Relaxed structures: P63/mmc Tb(0001) on P63mc ZnO(10-10)

3 cells of Tb(0001) on 2 of ZnO(10-10), with [01-10] along [1-21-3]; the film is strained by +2.6% and −4.6% in the plane and +0.9% along its normal. The learned potential PET-MAD placed the film on the substrate, for up to three pairs of terminations. DFT then relaxed up to 6 Å on each side of the interface, with the rest of the substrate held and the rest of the film rigid, and the same atoms of each slab alone.

The interface (O32Tb15Zn32), relaxed in r2SCAN+rVV10:
79
Lattice="3.232 5.2019 0 -3.232 5.2019 0 0 0 48" pbc="T T F"
O -1.619 3.217 6.98
O 1.613 3.217 6.98
Zn -1.623 5.027 7.304
Zn 1.609 5.027 7.304
Zn -0.003 2.608 7.782
Zn -0.003 7.809 7.782
O -0.007 0.644 7.909
O -0.007 5.846 7.909
O -0.001 3.235 9.738
O -0.001 8.436 9.738
Zn -0.002 5.194 9.811
Zn -0.002 10.396 9.811
Zn -1.617 2.624 10.656
Zn 1.615 2.625 10.656
O -1.617 5.846 10.688
O 1.615 5.846 10.688
O -1.616 3.228 12.541
O 1.616 3.228 12.541
Zn -1.616 5.204 12.541
Zn 1.616 5.204 12.541
O 0 0.627 13.475
Zn 0 2.603 13.475
O 0 5.829 13.475
Zn 0 7.805 13.475
Zn 0 0.002 15.341
O 0 3.228 15.341
Zn 0 5.204 15.341
O 0 8.43 15.341
Zn -1.616 2.603 16.274
Zn 1.616 2.603 16.274
O -1.616 5.829 16.274
O 1.616 5.829 16.274
O -1.616 3.228 18.14
O 1.616 3.228 18.14
Zn -1.616 5.204 18.14
Zn 1.616 5.204 18.14
O 0 0.627 19.073
Zn 0 2.603 19.073
O 0 5.829 19.073
Zn 0 7.805 19.073
Zn 0 0.002 20.939
O 0 3.228 20.939
Zn 0 5.204 20.939
O 0 8.43 20.939
Zn -1.616 2.603 21.872
Zn 1.616 2.603 21.872
O -1.616 5.829 21.872
O 1.616 5.829 21.872
Zn -1.583 5.18 23.703
Zn 1.593 5.18 23.704
O -1.641 3.212 23.757
O 1.658 3.212 23.756
O 0.005 0.599 24.619
Zn 0.008 2.567 24.565
O 0.005 5.807 24.743
Zn 0.008 7.802 24.771
Zn 0.009 0.03 26.416
O 0.026 3.054 26.458
Zn 0.009 5.014 26.498
O 0.024 8.454 26.66
Zn -1.466 2.632 27.676
Zn 1.525 2.641 27.676
O -1.606 5.606 27.691
O 1.632 5.573 27.684
Tb 0.052 9.651 29.167
Tb 0.036 6.115 29.283
Tb 0.018 2.73 30.274
Tb -1.403 4.595 32.487
Tb 1.859 6.034 32.516
Tb -1.073 7.919 32.548
Tb -0.118 2.708 35.289
Tb -0.118 6.176 35.289
Tb -0.118 9.643 35.289
Tb -1.259 4.442 38.174
Tb 1.973 6.176 38.174
Tb -1.259 7.91 38.174
Tb -0.094 2.698 40.929
Tb -0.094 6.166 40.929
Tb -0.094 9.634 40.929

The strained slab of P63/mmc Tb(0001) alone (Tb15), relaxed in r2SCAN+rVV10:
15
Lattice="3.232 5.2019 0 -3.232 5.2019 0 0 0 25.6" pbc="T T F"
Tb -0.009 2.703 7.159
Tb -0.009 6.171 7.163
Tb -0.011 9.639 7.157
Tb -1.174 4.445 9.919
Tb 2.06 6.179 9.919
Tb -1.174 7.915 9.919
Tb -0.035 2.712 12.803
Tb -0.035 6.18 12.803
Tb -0.035 9.648 12.803
Tb -1.177 4.447 15.689
Tb 2.055 6.181 15.689
Tb -1.177 7.915 15.689
Tb -0.012 2.703 18.443
Tb -0.012 6.17 18.443
Tb -0.012 9.638 18.443
